Relaxed structures: Fm-3m Pt(110) on Pm-3m TbMg(110)

11 cells of Pt(110) on 6 of TbMg(110), with [3-3-2] along [1-12]; the film is strained by +0.5% and +0.5% in the plane and −0.5% along its normal. The learned potential PET-MAD placed the film on the substrate, for up to three pairs of terminations. DFT then relaxed up to 6 Å on each side of the interface, with the rest of the substrate held and the rest of the film rigid, and the same atoms of each slab alone.

The interface (Mg30Pt99Tb30), relaxed in r2SCAN+rVV10:
159
Lattice="7.577 5.3577 0 -7.577 10.7155 0 0 0 38.4" pbc="T T F"
Mg 1.893 2.669 7.361
Mg -1.896 8.027 7.361
Mg 1.893 8.027 7.361
Mg 5.681 8.027 7.361
Mg -1.896 13.385 7.361
Mg 1.893 13.385 7.361
Tb -0.001 5.347 7.518
Tb 3.788 5.347 7.518
Tb -3.789 10.705 7.518
Tb -0.001 10.705 7.518
Tb 3.788 10.705 7.518
Tb -0.001 16.063 7.518
Tb -0.005 2.677 10.034
Tb 3.784 2.677 10.034
Tb -3.793 8.035 10.034
Tb -0.005 8.035 10.034
Tb 3.784 8.035 10.034
Tb -0.005 13.393 10.034
Mg -1.894 5.358 10.12
Mg 1.894 5.358 10.12
Mg 5.683 5.358 10.12
Mg -5.683 10.715 10.12
Mg -1.894 10.715 10.12
Mg 1.894 10.715 10.12
Tb 0 0 12.754
Mg -1.894 2.679 12.754
Mg 1.894 2.679 12.754
Tb -3.788 5.358 12.754
Tb 0 5.358 12.754
Tb 3.788 5.358 12.754
Mg -5.683 8.037 12.754
Mg -1.894 8.037 12.754
Mg 1.894 8.037 12.754
Tb -3.788 10.716 12.754
Tb 0 10.716 12.754
Mg -1.894 13.394 12.754
Tb 3.677 2.627 15.23
Tb -3.678 8.095 15.23
Mg -5.773 10.627 15.314
Mg -1.804 10.813 15.313
Tb 0 13.399 15.279
Mg 5.701 5.292 15.461
Mg 1.874 10.791 15.461
Mg -1.929 5.335 15.574
Mg 1.928 5.389 15.573
Tb 3.787 8.042 15.553
Tb 0.042 2.587 15.652
Tb -0.043 8.137 15.652
Mg -5.425 7.835 17.696
Tb -3.787 10.724 17.71
Mg -2.153 13.617 17.694
Tb -0.001 5.366 18.392
Tb -7.062 10.113 18.522
Tb -0.513 11.343 18.521
Mg 2.602 2.859 18.581
Tb 4.408 5.69 18.553
Mg -2.602 7.872 18.578
Tb 3.165 10.402 18.553
Mg -1.61 2.897 18.658
Mg 1.606 7.837 18.661
Pt -4.56 9.39 19.909
Pt -3.016 12.058 19.909
Pt 0.692 3.25 20.095
Pt -2.268 5.189 20.108
Pt 2.265 5.543 20.109
Pt -0.695 7.481 20.097
Pt 3.787 8.046 20.113
Pt 1.689 12.391 20.066
Pt -1.691 14.417 20.064
Pt -0.656 0.93 20.19
Pt 0.648 9.804 20.192
Pt -2.037 9.775 21.174
Pt -5.543 11.674 21.169
Pt 3.367 3.36 21.355
Pt -3.369 7.373 21.356
Pt -0.662 12.16 21.42
Pt 0.659 14.648 21.419
Pt 4.711 5.804 21.544
Pt 2.861 10.287 21.543
Pt -1.494 3.027 21.631
Pt 1.491 7.707 21.631
Pt -0.002 5.366 21.655
Pt -4.464 9.527 22.738
Pt -3.115 11.923 22.738
Pt -0.35 0.723 22.904
Pt 1.05 3.097 22.872
Pt -1.052 7.636 22.873
Pt 0.348 10.011 22.905
Pt 1.732 12.459 22.866
Pt -1.735 14.349 22.866
Pt -2.431 5.211 22.955
Pt 2.427 5.523 22.955
Pt 3.787 8.046 22.962
Pt 3.459 3.355 24.23
Pt -3.462 7.378 24.23
Pt -2.094 9.791 24.18
Pt -5.487 11.658 24.18
Pt -0.714 12.193 24.239
Pt 0.711 14.614 24.239
Pt -1.36 2.929 24.306
Pt -0.002 5.367 24.319
Pt 4.825 5.827 24.297
Pt 1.357 7.805 24.306
Pt 2.749 10.265 24.296
Pt -0.346 0.74 25.66
Pt 1.032 3.175 25.66
Pt -2.412 5.124 25.66
Pt 2.409 5.611 25.66
Pt -1.035 7.559 25.66
Pt 3.787 8.046 25.66
Pt -4.479 9.507 25.66
Pt 0.343 9.994 25.66
Pt -3.101 11.943 25.66
Pt 1.721 12.43 25.66
Pt -1.723 14.378 25.66
Pt -1.378 2.933 27.014
Pt 3.444 3.42 27.014
Pt 0 5.368 27.014
Pt 4.822 5.856 27.014
Pt -3.444 7.317 27.014
Pt 1.378 7.804 27.014
Pt -2.066 9.752 27.014
Pt 2.755 10.239 27.014
Pt -5.51 11.7 27.014
Pt -0.689 12.187 27.014
Pt 0.689 14.623 27.014
Pt -0.342 0.743 28.384
Pt 1.035 3.178 28.384
Pt -2.409 5.126 28.384
Pt 2.413 5.613 28.384
Pt -1.031 7.561 28.384
Pt 3.79 8.049 28.384
Pt -4.475 9.51 28.384
Pt 0.346 9.997 28.384
Pt -3.098 11.945 28.384
Pt 1.724 12.432 28.384
Pt -1.72 14.38 28.384
Pt -1.371 2.933 29.888
Pt 3.45 3.42 29.888
Pt 0.006 5.368 29.888
Pt 4.828 5.855 29.888
Pt -3.438 7.316 29.888
Pt 1.384 7.803 29.888
Pt -2.06 9.752 29.888
Pt 2.762 10.239 29.888
Pt -5.504 11.7 29.888
Pt -0.682 12.187 29.888
Pt 0.695 14.622 29.888
Pt -0.336 0.742 31.043
Pt 1.042 3.178 31.043
Pt -2.402 5.126 31.043
Pt 2.42 5.613 31.043
Pt -1.025 7.561 31.043
Pt 3.797 8.048 31.043
Pt -4.469 9.509 31.043
Pt 0.353 9.997 31.043
Pt -3.091 11.945 31.043
Pt 1.731 12.432 31.043
Pt -1.713 14.38 31.043

The strained slab of Fm-3m Pt(110) alone (Pt99), relaxed in r2SCAN+rVV10:
99
Lattice="7.577 5.3577 0 -7.577 10.7155 0 0 0 24" pbc="T T F"
Pt -0.339 0.745 6.641
Pt 1.038 3.181 6.641
Pt -2.406 5.13 6.641
Pt 2.416 5.617 6.641
Pt -1.028 7.565 6.641
Pt 3.793 8.052 6.641
Pt -4.472 9.513 6.641
Pt 0.349 10 6.641
Pt -3.094 11.949 6.641
Pt 1.727 12.435 6.641
Pt -1.717 14.384 6.641
Pt -1.373 2.937 7.771
Pt 3.448 3.424 7.772
Pt 0.004 5.372 7.771
Pt 4.826 5.86 7.772
Pt -3.44 7.321 7.772
Pt 1.382 7.807 7.772
Pt -2.062 9.756 7.771
Pt 2.759 10.243 7.772
Pt -5.506 11.704 7.771
Pt -0.684 12.191 7.771
Pt 0.693 14.626 7.772
Pt -0.343 0.743 9.296
Pt 1.034 3.178 9.296
Pt -2.41 5.126 9.296
Pt 2.412 5.613 9.296
Pt -1.032 7.561 9.296
Pt 3.79 8.049 9.296
Pt -4.476 9.51 9.296
Pt 0.345 9.997 9.296
Pt -3.099 11.945 9.296
Pt 1.723 12.432 9.296
Pt -1.721 14.38 9.296
Pt -1.377 2.934 10.61
Pt 3.444 3.421 10.61
Pt 0 5.369 10.61
Pt 4.822 5.856 10.61
Pt -3.444 7.318 10.61
Pt 1.378 7.804 10.61
Pt -2.066 9.753 10.61
Pt 2.755 10.24 10.61
Pt -5.51 11.701 10.61
Pt -0.689 12.188 10.61
Pt 0.689 14.623 10.61
Pt -0.344 0.743 12.009
Pt 1.033 3.178 12.009
Pt -2.411 5.126 12.009
Pt 2.411 5.613 12.009
Pt -1.033 7.561 12.009
Pt 3.788 8.049 12.009
Pt -4.477 9.51 12.009
Pt 0.344 9.997 12.009
Pt -3.1 11.945 12.009
Pt 1.722 12.432 12.009
Pt -1.722 14.38 12.009
Pt -1.376 2.936 13.362
Pt 3.446 3.423 13.362
Pt 0.002 5.371 13.362
Pt 4.823 5.858 13.362
Pt -3.443 7.319 13.362
Pt 1.379 7.806 13.362
Pt -2.065 9.755 13.362
Pt 2.757 10.242 13.362
Pt -5.509 11.703 13.362
Pt -0.687 12.19 13.362
Pt 0.69 14.625 13.362
Pt -0.341 0.745 14.733
Pt 1.037 3.18 14.733
Pt -2.408 5.129 14.733
Pt 2.414 5.616 14.733
Pt -1.03 7.564 14.733
Pt 3.792 8.051 14.733
Pt -4.474 9.512 14.733
Pt 0.348 9.999 14.733
Pt -3.096 11.948 14.733
Pt 1.725 12.435 14.733
Pt -1.719 14.383 14.733
Pt -1.37 2.935 16.236
Pt 3.452 3.422 16.236
Pt 0.008 5.37 16.236
Pt 4.829 5.857 16.236
Pt -3.436 7.319 16.236
Pt 1.385 7.806 16.236
Pt -2.059 9.754 16.236
Pt 2.763 10.241 16.236
Pt -5.503 11.702 16.236
Pt -0.681 12.189 16.236
Pt 0.697 14.625 16.236
Pt -0.334 0.745 17.391
Pt 1.043 3.18 17.391
Pt -2.401 5.128 17.391
Pt 2.421 5.615 17.391
Pt -1.023 7.564 17.391
Pt 3.798 8.051 17.391
Pt -4.467 9.512 17.391
Pt 0.354 9.999 17.391
Pt -3.09 11.947 17.391
Pt 1.732 12.434 17.391
Pt -1.712 14.383 17.391
